Relaxed point defects in C2B9N9 (Pm)

Each is one defect in a periodic cell, named by the atoms that it adds and removes. Nearby atoms may have rearranged, and its site needn't be the most stable one. Unless it was free, the lattice is the bulk crystal's, which may come from another functional.

One C vacancy (B54C11N54, charge +1, atomic moments summing to 0.7 μB), loosely relaxed in r2SCAN+rVV10:
119
Lattice="-8.6461 0 -0.005 -0.0074 0 -9.7946 0 -12.4898 0" pbc="T T T"
C -2.931 -12.479 -9.795
C -2.202 -1.229 -9.793
C -0.795 -1.222 -9.792
B -7.209 -12.486 -6.528
N -5.769 -12.486 -6.521
B -2.886 -12.487 -6.529
N -1.445 -12.487 -6.522
N -7.931 -11.237 -6.53
B -5.049 -11.239 -6.527
N -3.607 -11.237 -6.532
B -0.727 -11.239 -6.526
B -7.212 -9.989 -6.525
N -5.77 -9.989 -6.532
B -2.888 -9.988 -6.522
N -1.447 -9.988 -6.524
N -7.932 -8.739 -6.529
B -5.05 -8.74 -6.522
N -3.609 -8.739 -6.521
B -0.728 -8.74 -6.518
B -7.211 -7.49 -6.524
N -5.77 -7.491 -6.524
B -2.888 -7.489 -6.515
N -1.447 -7.49 -6.516
N -7.931 -6.241 -6.526
B -5.05 -6.242 -6.519
N -3.609 -6.241 -6.516
B -0.727 -6.241 -6.517
B -7.21 -4.993 -6.526
N -5.769 -4.992 -6.524
B -2.887 -4.993 -6.517
N -1.446 -4.991 -6.518
N -7.93 -3.743 -6.532
B -5.049 -3.743 -6.525
N -3.607 -3.743 -6.523
B -0.726 -3.743 -6.522
B -7.209 -2.494 -6.528
N -5.768 -2.494 -6.532
B -2.887 -2.495 -6.523
N -1.445 -2.494 -6.527
N -7.929 -1.245 -6.533
B -5.047 -1.244 -6.529
N -3.606 -1.246 -6.529
B -0.725 -1.245 -6.529
B -7.928 -11.246 -3.285
N -6.485 -11.244 -3.268
B -3.602 -11.247 -3.285
N -2.162 -11.244 -3.286
B -5.766 -9.996 -3.257
B -1.444 -9.996 -3.269
N -0.002 -9.996 -3.255
B -7.93 -8.747 -3.254
B -7.929 -6.247 -3.25
B -5.767 -4.999 -3.251
B -7.928 -3.749 -3.263
N -6.486 -3.749 -3.25
B -3.606 -3.749 -3.261
N -8.647 -2.5 -3.269
B -5.765 -2.5 -3.275
N -4.324 -2.5 -3.269
B -1.443 -2.5 -3.275
B -7.927 -1.251 -3.291
N -6.485 -1.251 -3.28
B -3.603 -1.251 -3.295
N -2.162 -1.252 -3.292
N -8.647 -0.003 -3.302
B -5.763 -0.004 -3.289
N -4.323 -0.003 -3.301
B -1.442 -0.004 -3.298
N -4.324 -9.996 -3.241
N -6.487 -8.747 -3.232
B -3.605 -8.746 -3.246
N -2.164 -8.746 -3.241
B -5.767 -7.497 -3.243
N -4.326 -7.498 -3.232
B -1.444 -7.496 -3.246
N -0.003 -7.497 -3.238
N -6.488 -6.249 -3.239
B -3.606 -6.247 -3.244
N -2.165 -6.247 -3.236
N -4.326 -4.998 -3.242
B -1.444 -4.998 -3.249
N -0.002 -4.998 -3.242
N -2.164 -3.749 -3.249
C -7.314 -12.471 -0.025
C -4.325 -12.331 -0.008
C -2.163 -11.283 -0.002
C -0.788 -11.269 -0.003
C -6.712 -11.227 -0.049
B -4.29 -10.201 -0.02
N -2.862 -10.081 -0.01
N -7.25 -10.02 -0.039
B -0.057 -9.97 -0.02
N -5.021 -8.912 -0.022
B -6.456 -8.78 -0.036
B -2.164 -8.771 -0.014
N -0.728 -8.731 -0.014
B -4.315 -7.574 -0.019
B -8.629 -7.492 -0.025
N -7.175 -7.528 -0.026
N -2.882 -7.531 -0.011
B -6.462 -6.251 -0.023
N -5.023 -6.29 -0.016
B -2.148 -6.256 -0.014
N -0.698 -6.247 -0.013
B -8.62 -4.995 -0.022
N -7.172 -4.975 -0.019
B -4.302 -5.009 -0.016
N -2.861 -4.99 -0.009
B -6.435 -3.716 -0.021
N -5.005 -3.72 -0.014
B -2.128 -3.735 -0.011
N -0.684 -3.737 -0.012
B -8.621 -2.488 -0.018
N -7.145 -2.406 -0.02
B -4.31 -2.437 -0.013
N -2.86 -2.443 -0.004
C -6.508 -1.166 -0.022
C -5.073 -1.062 -0.011
C -0.108 -0.006 -0.004

One C vacancy (B54C11N54, charge -1, atomic moments summing to 0.5 μB), loosely relaxed in r2SCAN+rVV10:
119
Lattice="-8.6461 0 -0.005 -0.0074 0 -9.7946 0 -12.4898 0" pbc="T T T"
C -7.2 -12.387 -9.752
C -4.276 -12.328 -9.775
B -4.957 -10.845 -9.775
N -7.258 -9.961 -9.754
B -6.489 -8.725 -9.784
N -0.728 -8.707 -9.751
B -4.347 -7.643 -9.788
B -8.646 -7.471 -9.773
N -7.205 -7.459 -9.778
N -2.896 -7.539 -9.76
N -5.021 -6.285 -9.787
B -2.166 -6.27 -9.773
B -6.459 -6.222 -9.787
N -0.711 -6.221 -9.769
B -8.614 -4.976 -9.783
B -4.294 -5.011 -9.785
N -2.851 -4.981 -9.779
N -7.164 -4.94 -9.783
B -6.422 -3.677 -9.784
N -4.986 -3.715 -9.781
B -2.109 -3.716 -9.78
N -0.665 -3.718 -9.777
B -8.586 -2.456 -9.776
N -7.122 -2.383 -9.776
B -4.277 -2.429 -9.78
N -2.821 -2.433 -9.774
C -2.136 -1.196 -9.758
C -0.721 -1.184 -9.754
C -6.445 -1.12 -9.768
C -5.03 -1.08 -9.776
C -2.868 -12.466 -9.75
C -0.009 -12.442 -9.749
C -0.726 -11.25 -9.737
C -2.132 -11.226 -9.722
C -6.513 -11.112 -9.747
N -2.828 -10.095 -9.686
B -0.026 -9.945 -9.746
B -2.175 -8.813 -9.734
B -7.191 -12.484 -6.558
B -2.869 -12.484 -6.564
B -5.03 -11.238 -6.557
N -3.59 -11.238 -6.554
B -0.708 -11.237 -6.563
B -7.193 -9.99 -6.553
B -2.872 -9.989 -6.575
N -1.429 -9.988 -6.553
B -5.032 -8.743 -6.564
N -3.592 -8.738 -6.551
B -7.193 -2.492 -6.551
N -7.912 -1.246 -6.552
B -5.031 -1.242 -6.56
N -3.589 -1.246 -6.552
B -0.708 -1.242 -6.56
N -5.751 -12.487 -6.543
N -1.428 -12.486 -6.55
N -7.912 -11.236 -6.548
N -5.753 -9.989 -6.549
N -7.915 -8.739 -6.545
B -0.711 -8.742 -6.55
B -7.195 -7.492 -6.547
N -5.754 -7.491 -6.545
B -2.874 -7.493 -6.549
N -1.431 -7.49 -6.537
N -7.916 -6.241 -6.536
B -5.034 -6.244 -6.546
N -3.593 -6.241 -6.536
B -0.712 -6.243 -6.536
B -7.195 -4.993 -6.542
N -5.753 -4.992 -6.538
B -2.872 -4.993 -6.537
N -1.43 -4.992 -6.529
N -7.915 -3.744 -6.542
B -5.034 -3.742 -6.545
N -3.592 -3.743 -6.538
B -0.711 -3.742 -6.539
N -5.752 -2.494 -6.548
B -2.87 -2.492 -6.548
N -1.429 -2.494 -6.543
B -7.956 -11.25 -3.301
N -6.515 -11.248 -3.309
B -3.633 -11.249 -3.299
N -2.192 -11.248 -3.299
B -5.794 -10.001 -3.287
N -4.354 -10.001 -3.291
B -1.474 -10.001 -3.276
N -0.031 -10 -3.283
B -7.957 -8.753 -3.274
N -6.517 -8.75 -3.274
B -3.635 -8.755 -3.261
N -2.193 -8.75 -3.264
B -5.795 -7.504 -3.261
N -4.354 -7.502 -3.26
B -1.473 -7.504 -3.256
N -0.031 -7.501 -3.258
B -7.957 -6.254 -3.262
N -6.515 -6.252 -3.259
B -3.635 -6.255 -3.256
N -2.192 -6.252 -3.253
B -5.795 -5.004 -3.264
N -4.354 -5.003 -3.26
B -1.473 -5.004 -3.26
N -0.03 -5.003 -3.259
B -7.957 -3.753 -3.278
N -6.515 -3.754 -3.272
B -3.634 -3.753 -3.273
N -2.192 -3.754 -3.266
B -5.795 -2.502 -3.291
N -4.354 -2.505 -3.291
B -1.472 -2.503 -3.286
N -0.03 -2.505 -3.289
B -7.956 -1.253 -3.306
N -6.515 -1.257 -3.31
B -3.634 -1.253 -3.305
N -2.192 -1.257 -3.306
B -5.795 -0.006 -3.311
N -4.354 -0.007 -3.325
B -1.472 -0.006 -3.302
N -0.031 -0.008 -3.314
N -5.095 -8.907 -0.01

One C vacancy (B54C11N54, charge -3, atomic moments summing to 0.5 μB), loosely relaxed in r2SCAN+rVV10:
119
Lattice="-8.6461 0 -0.005 -0.0074 0 -9.7946 0 -12.4898 0" pbc="T T T"
C -3.992 -11.969 -9.769
B -4.045 -10.256 -9.77
N -2.712 -7.424 -9.782
N -0.605 -3.659 -9.787
B -8.426 -9.887 -9.718
B -1.963 -8.673 -9.684
N -0.522 -8.644 -9.718
N -2.776 -2.277 -9.721
C -8.563 -12.442 -9.568
C -2.638 -12.295 -9.554
N -2.62 -9.955 -9.577
C -2.019 -1.089 -9.601
C -0.515 -11.169 -9.513
C -1.876 -11.131 -9.486
B -6.38 -3.63 -9.543
C -0.622 -1.159 -9.519
B -8.489 -2.473 -9.432
N -7.144 -2.581 -8.925
B -7.097 -2.535 -7.274
N -7.833 -3.819 -6.786
N -5.641 -2.553 -6.828
N -7.824 -1.295 -6.763
N -5.668 -5.053 -6.702
B -7.121 -5.04 -6.69
B -4.949 -3.782 -6.707
B -0.602 -3.805 -6.653
B -4.941 -1.318 -6.69
B -4.944 -11.316 -6.553
B -7.114 -7.555 -6.556
N -5.671 -7.553 -6.572
N -7.834 -6.309 -6.581
B -4.956 -6.296 -6.616
N -3.511 -6.305 -6.567
B -0.628 -6.305 -6.555
N -1.345 -5.06 -6.565
B -2.786 -5.05 -6.574
N -3.5 -3.806 -6.598
B -2.771 -2.554 -6.598
N -1.333 -2.558 -6.627
N -3.493 -1.309 -6.565
B -0.592 -1.303 -6.617
B -7.106 -0.075 -6.628
N -5.659 -0.061 -6.635
N -7.822 -11.303 -6.468
N -3.5 -11.301 -6.47
B -7.107 -10.063 -6.494
N -5.666 -10.054 -6.523
B -2.787 -10.059 -6.463
N -7.832 -8.805 -6.501
B -4.952 -8.809 -6.534
N -3.51 -8.802 -6.499
B -0.628 -8.809 -6.476
B -2.793 -7.554 -6.524
N -1.35 -7.557 -6.509
B -2.774 -0.065 -6.492
B -0.615 -11.309 -6.448
N -1.344 -10.052 -6.423
N -1.334 -0.062 -6.445
N -6.75 -6.285 -3.361
B -6.032 -5.029 -3.367
N -4.587 -5.034 -3.354
N -0.266 -5.035 -3.354
B -8.191 -3.778 -3.359
N -6.752 -3.791 -3.362
B -8.19 -8.788 -3.27
N -6.75 -8.781 -3.287
B -6.031 -7.539 -3.323
N -4.587 -7.534 -3.302
B -1.709 -7.535 -3.282
N -0.265 -7.531 -3.295
B -8.192 -6.282 -3.346
B -3.872 -6.282 -3.328
N -2.427 -6.282 -3.315
B -1.708 -5.028 -3.34
B -3.875 -3.77 -3.322
N -2.427 -3.784 -3.334
N -4.588 -2.536 -3.251
B -1.705 -2.527 -3.306
N -0.268 -2.539 -3.317
N -2.421 -11.278 -3.188
B -6.041 -10.055 -3.173
N -4.59 -10.032 -3.167
B -1.706 -10.038 -3.213
N -0.266 -10.027 -3.22
B -3.876 -8.796 -3.234
N -2.428 -8.779 -3.235
B -6.041 -2.524 -3.243
B -8.174 -1.293 -3.184
B -3.876 -1.264 -3.184
N -2.423 -1.286 -3.246
B -1.697 -0.04 -3.185
B -8.173 -11.283 -3.138
N -6.76 -11.269 -3.05
B -3.875 -11.304 -3.127
N -6.762 -1.318 -3.079
N -4.583 -0.041 -3.084
N -0.262 -0.041 -3.14
B -6.038 -0.059 -2.576
C -6.025 -0.067 -0.89
C -6.501 -11.235 -0.179
C -4.797 -0.619 -0.245
N -7.004 -9.934 -0.15
N -4.806 -8.835 -0.07
B -6.24 -8.725 -0.128
N -6.998 -7.448 -0.113
B -6.314 -6.17 -0.103
N -4.87 -6.176 -0.077
N -0.56 -6.161 -0.062
N -7.046 -4.918 -0.053
N -2.751 -4.86 -0.079
B -4.203 -4.835 -0.075
B -4.255 -2.136 -0.067
C -7.192 -12.345 -0.015
B -4.147 -7.496 -0.044
B -8.452 -7.409 -0.049
B -2.017 -6.138 -0.047
B -8.498 -4.905 -0.038
B -2.044 -3.578 -0.016
N -4.934 -3.534 -0.027

One N vacancy (B54C12N53, charge +1), loosely relaxed in r2SCAN+rVV10:
119
Lattice="-8.6461 0 -0.005 -0.0074 0 -9.7946 0 -12.4898 0" pbc="T T T"
B -8.648 -9.989 -9.765
B -4.323 -9.989 -9.76
N -2.871 -10.032 -9.756
B -6.462 -8.76 -9.776
B -2.139 -8.761 -9.781
N -5.025 -8.739 -9.772
N -0.702 -8.738 -9.774
B -8.629 -7.491 -9.793
N -7.188 -7.506 -9.784
B -4.305 -7.491 -9.792
N -2.864 -7.506 -9.785
B -6.467 -6.246 -9.794
N -5.025 -6.245 -9.791
B -2.144 -6.246 -9.794
N -0.703 -6.245 -9.788
B -8.629 -5 -9.793
N -7.187 -4.984 -9.784
B -4.305 -5 -9.792
N -2.864 -4.984 -9.785
N -5.024 -3.752 -9.772
N -0.701 -3.752 -9.774
B -6.461 -3.732 -9.777
B -2.138 -3.731 -9.781
B -8.646 -2.502 -9.766
B -4.322 -2.503 -9.761
N -2.87 -2.459 -9.756
C -6.529 -11.269 -9.732
C -5.115 -11.275 -9.724
C -2.205 -11.27 -9.742
C -0.793 -11.275 -9.738
N -7.194 -10.032 -9.747
N -7.193 -2.459 -9.747
C -6.53 -1.222 -9.733
C -5.116 -1.215 -9.723
C -2.205 -1.221 -9.743
C -0.793 -1.216 -9.738
C -7.276 0 -9.726
C -4.408 -0.001 -9.728
C -2.952 0 -9.732
C -0.087 -0.001 -9.734
N -7.891 -11.256 -6.588
B -5.049 -11.255 -6.608
N -3.629 -11.269 -6.585
B -0.714 -11.251 -6.578
B -7.212 -9.985 -6.572
N -5.772 -10.035 -6.572
B -2.893 -9.999 -6.562
N -1.445 -10.009 -6.556
B -5.044 -8.757 -6.55
B -7.211 -2.506 -6.573
N -5.771 -2.46 -6.573
B -2.891 -2.492 -6.562
N -1.443 -2.483 -6.557
N -7.889 -1.236 -6.588
B -5.05 -1.239 -6.607
N -3.63 -1.223 -6.584
B -0.712 -1.241 -6.579
B -7.191 0 -6.611
B -2.871 -0.002 -6.59
N -1.435 -0.001 -6.571
N -7.932 -8.751 -6.549
N -3.609 -8.754 -6.546
B -0.732 -8.749 -6.543
B -7.209 -7.496 -6.539
N -5.767 -7.508 -6.537
B -2.887 -7.495 -6.535
N -1.447 -7.499 -6.532
N -7.93 -6.247 -6.534
B -5.052 -6.245 -6.534
N -3.612 -6.247 -6.531
B -0.727 -6.246 -6.531
B -7.211 -4.998 -6.539
N -5.769 -4.983 -6.536
B -2.888 -4.998 -6.535
N -1.447 -4.992 -6.532
N -7.93 -3.741 -6.55
B -5.04 -3.737 -6.55
N -3.605 -3.737 -6.546
B -0.73 -3.743 -6.544
B -7.931 -11.242 -3.305
N -6.489 -11.24 -3.313
B -3.607 -11.241 -3.3
N -2.167 -11.239 -3.308
B -5.769 -9.991 -3.283
N -4.328 -9.991 -3.284
B -1.447 -9.992 -3.282
N -0.005 -9.992 -3.284
B -7.932 -8.743 -3.27
N -6.49 -8.742 -3.266
B -3.608 -8.742 -3.265
N -2.167 -8.742 -3.261
B -5.77 -7.493 -3.256
N -4.328 -7.493 -3.253
B -1.447 -7.493 -3.254
N -0.005 -7.493 -3.252
B -7.932 -6.244 -3.256
N -6.49 -6.244 -3.252
B -3.608 -6.244 -3.252
B -5.77 -4.995 -3.257
N -4.328 -4.994 -3.253
B -1.447 -4.995 -3.254
N -0.005 -4.994 -3.253
B -7.932 -3.745 -3.271
N -6.49 -3.745 -3.267
B -3.608 -3.745 -3.265
N -2.167 -3.745 -3.262
B -5.769 -2.496 -3.284
N -4.328 -2.496 -3.285
B -1.447 -2.496 -3.283
N -0.005 -2.496 -3.285
B -7.932 -1.246 -3.305
N -6.489 -1.248 -3.314
B -3.607 -1.247 -3.3
N -2.167 -1.248 -3.309
B -5.769 0.001 -3.304
N -4.328 0.001 -3.323
B -1.447 0.001 -3.307
N -0.005 0.001 -3.32
N -2.167 -6.244 -3.248

One N vacancy (B54C12N53, charge -1), loosely relaxed in r2SCAN+rVV10:
119
Lattice="-8.6461 0 -0.005 -0.0074 0 -9.7946 0 -12.4898 0" pbc="T T T"
C -4.424 -12.474 -9.754
C -6.534 -11.218 -9.756
C -5.118 -11.244 -9.755
N -7.209 -9.968 -9.762
B -4.339 -9.94 -9.761
N -5.07 -8.688 -9.767
B -2.073 -8.735 -9.753
B -6.56 -8.601 -9.795
B -8.4 -7.5 -9.757
B -4.293 -7.495 -9.759
N -2.837 -7.509 -9.757
N -5.076 -6.298 -9.755
B -2.086 -6.275 -9.766
N -0.624 -6.272 -9.763
B -8.633 -5.004 -9.767
N -7.205 -5.049 -9.766
B -4.331 -5.05 -9.766
N -2.861 -5.02 -9.765
B -6.469 -3.785 -9.77
N -5.028 -3.778 -9.77
N -0.714 -3.754 -9.761
B -2.154 -3.746 -9.765
N -7.197 -2.481 -9.762
B -4.334 -2.514 -9.767
N -2.881 -2.464 -9.759
B -0.007 -2.505 -9.759
C -6.537 -1.218 -9.756
C -5.125 -1.214 -9.756
C -7.279 -12.469 -9.75
C -2.965 -12.483 -9.747
C -0.087 -12.481 -9.743
C -2.222 -11.263 -9.743
C -0.803 -11.267 -9.74
B -8.648 -9.997 -9.75
N -2.857 -9.997 -9.749
N -0.611 -8.716 -9.741
B -6.564 -6.406 -9.75
C -2.208 -1.219 -9.749
C -0.795 -1.212 -9.746
B -5.048 -11.242 -6.56
B -7.21 -9.993 -6.563
N -5.768 -9.994 -6.56
N -7.931 -8.748 -6.557
B -5.049 -8.744 -6.559
B -0.723 -8.747 -6.551
B -7.21 -7.497 -6.606
N -5.765 -7.497 -6.556
B -5.05 -6.25 -6.552
N -7.933 -6.245 -6.553
B -7.213 -5.001 -6.554
B -5.048 -1.249 -6.553
B -7.208 -0.001 -6.553
N -7.928 -11.244 -6.545
N -3.606 -11.243 -6.545
B -0.724 -11.244 -6.546
B -2.885 -9.994 -6.543
N -1.446 -9.996 -6.534
N -3.605 -8.745 -6.54
B -2.885 -7.497 -6.541
N -1.445 -7.497 -6.543
N -3.607 -6.247 -6.531
B -0.724 -6.248 -6.547
N -5.769 -4.998 -6.549
B -2.887 -4.999 -6.532
N -1.447 -4.997 -6.528
B -5.051 -3.751 -6.543
N -7.931 -3.749 -6.539
N -3.608 -3.75 -6.533
B -0.726 -3.748 -6.533
B -7.211 -2.5 -6.544
N -5.769 -2.5 -6.543
B -2.887 -2.5 -6.538
N -1.446 -2.499 -6.531
N -7.929 -1.252 -6.542
N -3.606 -1.252 -6.544
B -0.724 -1.249 -6.543
N -5.767 -0.002 -6.544
B -2.885 -0.001 -6.549
N -1.445 -0.003 -6.531
B -5.77 -12.485 -3.313
N -4.329 -12.486 -3.318
B -1.447 -12.485 -3.303
N -0.006 -12.486 -3.314
B -7.931 -11.237 -3.314
N -6.49 -11.236 -3.322
B -3.608 -11.238 -3.305
N -2.167 -11.236 -3.304
B -5.771 -9.987 -3.316
N -4.328 -9.988 -3.298
B -1.445 -9.989 -3.293
N -0.005 -9.988 -3.302
B -7.93 -8.738 -3.312
N -6.489 -8.74 -3.333
B -3.609 -8.74 -3.282
N -2.167 -8.739 -3.277
B -5.773 -7.491 -3.298
N -4.33 -7.49 -3.274
B -1.445 -7.491 -3.282
N -0.007 -7.49 -3.314
B -7.932 -6.244 -3.297
N -6.491 -6.241 -3.311
B -3.61 -6.243 -3.266
N -2.168 -6.241 -3.264
B -5.773 -4.995 -3.283
N -4.331 -4.992 -3.266
B -1.448 -4.993 -3.267
N -0.007 -4.992 -3.272
B -7.934 -3.743 -3.281
N -6.492 -3.743 -3.277
B -3.611 -3.743 -3.272
N -2.169 -3.743 -3.263
B -5.772 -2.493 -3.29
N -4.33 -2.494 -3.285
B -1.448 -2.493 -3.282
N -0.007 -2.493 -3.283
B -7.932 -1.243 -3.304
N -6.49 -1.245 -3.308
B -3.609 -1.243 -3.301
N -2.168 -1.245 -3.301

One interstitial B atom (B55C12N54, charge +1), loosely relaxed in r2SCAN+rVV10:
121
Lattice="-8.6461 0 -0.005 -0.0074 0 -9.7946 0 -12.4898 0" pbc="T T T"
C -2.257 -11.271 -9.775
N -7.21 -10.037 -9.793
N -2.882 -10.046 -9.79
N -5.04 -8.739 -9.79
N -5.04 -3.749 -9.787
N -7.208 -2.45 -9.795
N -2.88 -2.446 -9.783
C -2.261 -1.219 -9.773
C -6.52 -11.269 -9.679
C -5.12 -11.269 -9.658
B -4.346 -9.987 -9.742
B -4.344 -2.502 -9.738
C -6.519 -1.218 -9.68
C -5.119 -1.219 -9.657
C -2.99 0 -9.661
C -0.016 -0.002 -9.749
C -7.232 0.001 -9.623
C -4.428 0.001 -9.625
B -2.882 -7.496 -6.561
N -1.441 -7.496 -6.563
N -7.926 -6.247 -6.559
B -5.044 -6.247 -6.556
N -3.603 -6.246 -6.567
B -0.721 -6.247 -6.562
B -2.882 -4.998 -6.56
N -1.44 -4.997 -6.563
N -7.923 -11.242 -6.479
B -5.041 -11.244 -6.49
N -3.599 -11.242 -6.487
B -0.718 -11.244 -6.493
B -7.203 -9.993 -6.506
N -5.763 -9.994 -6.501
B -2.882 -9.995 -6.517
N -1.439 -9.995 -6.526
N -7.925 -8.744 -6.533
B -5.044 -8.746 -6.532
N -3.602 -8.745 -6.544
B -0.72 -8.745 -6.541
B -7.205 -7.495 -6.548
N -5.764 -7.496 -6.547
B -7.204 -4.999 -6.549
N -5.763 -4.997 -6.548
N -7.924 -3.749 -6.535
B -5.043 -3.748 -6.532
N -3.601 -3.748 -6.543
B -0.719 -3.749 -6.542
B -7.203 -2.501 -6.507
N -5.762 -2.499 -6.503
B -2.88 -2.499 -6.516
N -1.438 -2.499 -6.526
N -7.922 -1.251 -6.481
N -3.598 -1.251 -6.487
B -5.04 -1.249 -6.49
B -0.717 -1.25 -6.493
B -7.199 -0.002 -6.481
N -5.76 -0.002 -6.462
B -2.879 -0.002 -6.483
N -1.436 -0.002 -6.476
N -4.35 -12.486 -3.282
B -3.632 -11.234 -3.307
N -2.195 -11.227 -3.277
B -5.784 -9.979 -3.291
N -4.349 -9.985 -3.32
B -1.475 -9.987 -3.284
B -7.947 -8.734 -3.294
N -6.509 -8.736 -3.291
B -3.627 -8.738 -3.328
N -2.184 -8.737 -3.316
B -5.786 -7.487 -3.316
N -4.346 -7.491 -3.317
B -1.464 -7.488 -3.324
N -0.023 -7.491 -3.315
B -7.951 -6.239 -3.326
N -6.512 -6.243 -3.313
B -3.629 -6.241 -3.325
N -2.188 -6.243 -3.321
B -5.789 -4.997 -3.315
N -4.349 -4.992 -3.316
B -1.468 -4.995 -3.324
N -0.026 -4.99 -3.315
B -7.948 -3.749 -3.295
N -6.51 -3.746 -3.291
B -3.629 -3.746 -3.329
N -2.186 -3.745 -3.316
B -5.785 -2.504 -3.292
N -4.35 -2.498 -3.321
B -1.476 -2.496 -3.285
N -2.196 -1.255 -3.277
B -3.633 -1.249 -3.307
B -5.779 -12.486 -3.233
N -6.504 -11.234 -3.223
N -0.024 -9.991 -3.227
N -0.026 -2.491 -3.227
N -6.504 -1.248 -3.223
B -7.918 -11.198 -3.136
B -7.918 -1.285 -3.137
B -1.526 -12.487 -3.034
N -8.645 -12.486 -2.864
B -0.578 -0.002 -1.406
C -0.823 -1.196 -0.256
C -0.818 -11.296 -0.245
B -8.642 -9.992 -0.141
B -2.134 -8.758 -0.058
N -0.7 -8.747 -0.084
B -8.631 -7.49 -0.057
N -2.865 -7.512 -0.054
B -2.146 -6.246 -0.059
B -8.63 -4.998 -0.057
N -2.868 -4.98 -0.052
B -2.136 -3.736 -0.054
N -0.702 -3.741 -0.086
B -8.641 -2.499 -0.144
B -6.472 -8.761 -0.007
N -7.193 -7.506 -0.044
B -4.311 -7.493 -0.036
B -6.472 -6.245 -0.044
N -5.029 -6.246 -0.043
N -0.706 -6.243 -0.049
N -7.192 -4.983 -0.044
B -4.313 -4.998 -0.034
B -6.472 -3.728 -0.007

One interstitial B atom (B55C12N54, charge +3), loosely relaxed in r2SCAN+rVV10:
121
Lattice="-8.6461 0 -0.005 -0.0074 0 -9.7946 0 -12.4898 0" pbc="T T T"
B -8.624 -7.504 -9.777
N -7.188 -7.524 -9.761
N -5.019 -6.262 -9.762
B -2.137 -6.26 -9.776
B -4.297 -5.017 -9.759
N -2.855 -4.997 -9.765
B -2.124 -3.754 -9.754
B -4.331 -2.515 -9.762
C -6.541 -1.25 -9.783
C -5.13 -1.234 -9.765
B -6.462 -6.261 -9.741
N -0.699 -6.265 -9.742
B -8.619 -5.02 -9.72
N -7.18 -5.001 -9.719
B -6.453 -3.755 -9.73
N -5.015 -3.765 -9.746
N -0.694 -3.766 -9.714
B -8.641 -2.522 -9.732
N -7.192 -2.476 -9.745
N -5.762 -12.484 -6.474
B -5.047 -11.235 -6.486
N -3.601 -11.234 -6.455
N -5.762 -9.984 -6.479
B -5.041 -8.732 -6.501
N -3.598 -8.737 -6.494
B -7.197 -7.481 -6.48
N -5.758 -7.486 -6.494
B -2.876 -7.484 -6.498
N -1.434 -7.487 -6.48
N -7.918 -6.238 -6.485
B -5.036 -6.236 -6.502
N -3.594 -6.239 -6.507
B -0.712 -6.235 -6.492
B -7.196 -4.989 -6.492
N -5.756 -4.989 -6.495
B -2.874 -4.99 -6.508
N -1.433 -4.99 -6.501
N -7.919 -3.74 -6.487
B -5.037 -3.743 -6.504
N -3.594 -3.739 -6.509
B -0.712 -3.744 -6.493
B -7.198 -2.497 -6.482
N -5.759 -2.492 -6.498
B -2.877 -2.494 -6.496
N -1.435 -2.491 -6.479
B -5.042 -1.246 -6.505
N -3.599 -1.242 -6.492
B -2.889 -12.487 -6.449
N -7.924 -11.234 -6.359
B -0.719 -11.234 -6.378
B -7.199 -9.979 -6.441
B -2.888 -9.983 -6.45
N -1.439 -9.984 -6.363
N -7.921 -8.736 -6.44
B -0.714 -8.727 -6.438
B -0.715 -1.252 -6.437
N -7.922 -1.243 -6.443
B -7.198 -0.001 -6.443
N -1.439 -12.483 -6.344
B -1.491 -0.059 -3.581
B -7.861 -11.223 -3.54
B -1.487 -9.907 -3.541
N -2.182 -1.256 -3.458
N -6.473 -11.226 -3.434
N -2.18 -8.709 -3.424
B -3.629 -1.254 -3.356
B -5.764 -12.486 -3.335
N -4.322 -12.476 -3.303
N -0.045 -12.42 -3.252
B -3.643 -11.231 -3.259
N -2.112 -11.229 -3.276
B -5.763 -9.97 -3.323
N -4.321 -9.98 -3.278
B -3.627 -8.712 -3.334
N -4.337 -7.481 -3.269
B -1.45 -7.456 -3.307
B -3.615 -6.225 -3.271
N -2.172 -6.23 -3.259
B -3.615 -3.739 -3.275
N -2.171 -3.735 -3.258
N -4.339 -2.485 -3.278
B -1.453 -2.507 -3.32
N -0.041 -10.029 -3.246
B -7.921 -8.701 -3.197
N -6.499 -8.738 -3.228
B -5.776 -7.47 -3.234
N -0.011 -7.49 -3.212
B -7.931 -6.223 -3.214
N -6.496 -6.233 -3.201
B -5.773 -4.982 -3.221
N -4.334 -4.981 -3.245
B -1.45 -4.983 -3.24
N -0.011 -4.981 -3.211
B -7.932 -3.739 -3.215
N -6.497 -3.73 -3.199
B -5.779 -2.492 -3.242
N -0.014 -2.473 -3.216
B -7.923 -1.263 -3.202
N -6.502 -1.224 -3.246
B -0.76 -11.267 -2.233
C -0.799 -11.295 -0.607
C -2.269 -11.283 -0.241
N -2.882 -10.059 -0.169
B -8.638 -9.988 -0.202
C -0.067 -0.057 -0.203
C -6.541 -11.288 -0.096
C -5.138 -11.289 -0.064
N -7.205 -10.048 -0.095
B -4.351 -10.005 -0.07
B -2.136 -8.768 -0.101
N -0.697 -8.765 -0.082
C -2.217 -1.24 -0.067
C -7.286 -0.026 -0.101
C -2.976 -0.006 -0.102
B -6.462 -8.771 -0.006
N -5.025 -8.754 -0.014
B -4.299 -7.505 -0.004
N -2.854 -7.529 -0.036
N -2.854 -2.457 -0.002
C -0.784 -1.228 -0.037
C -4.433 -0.019 -0.027
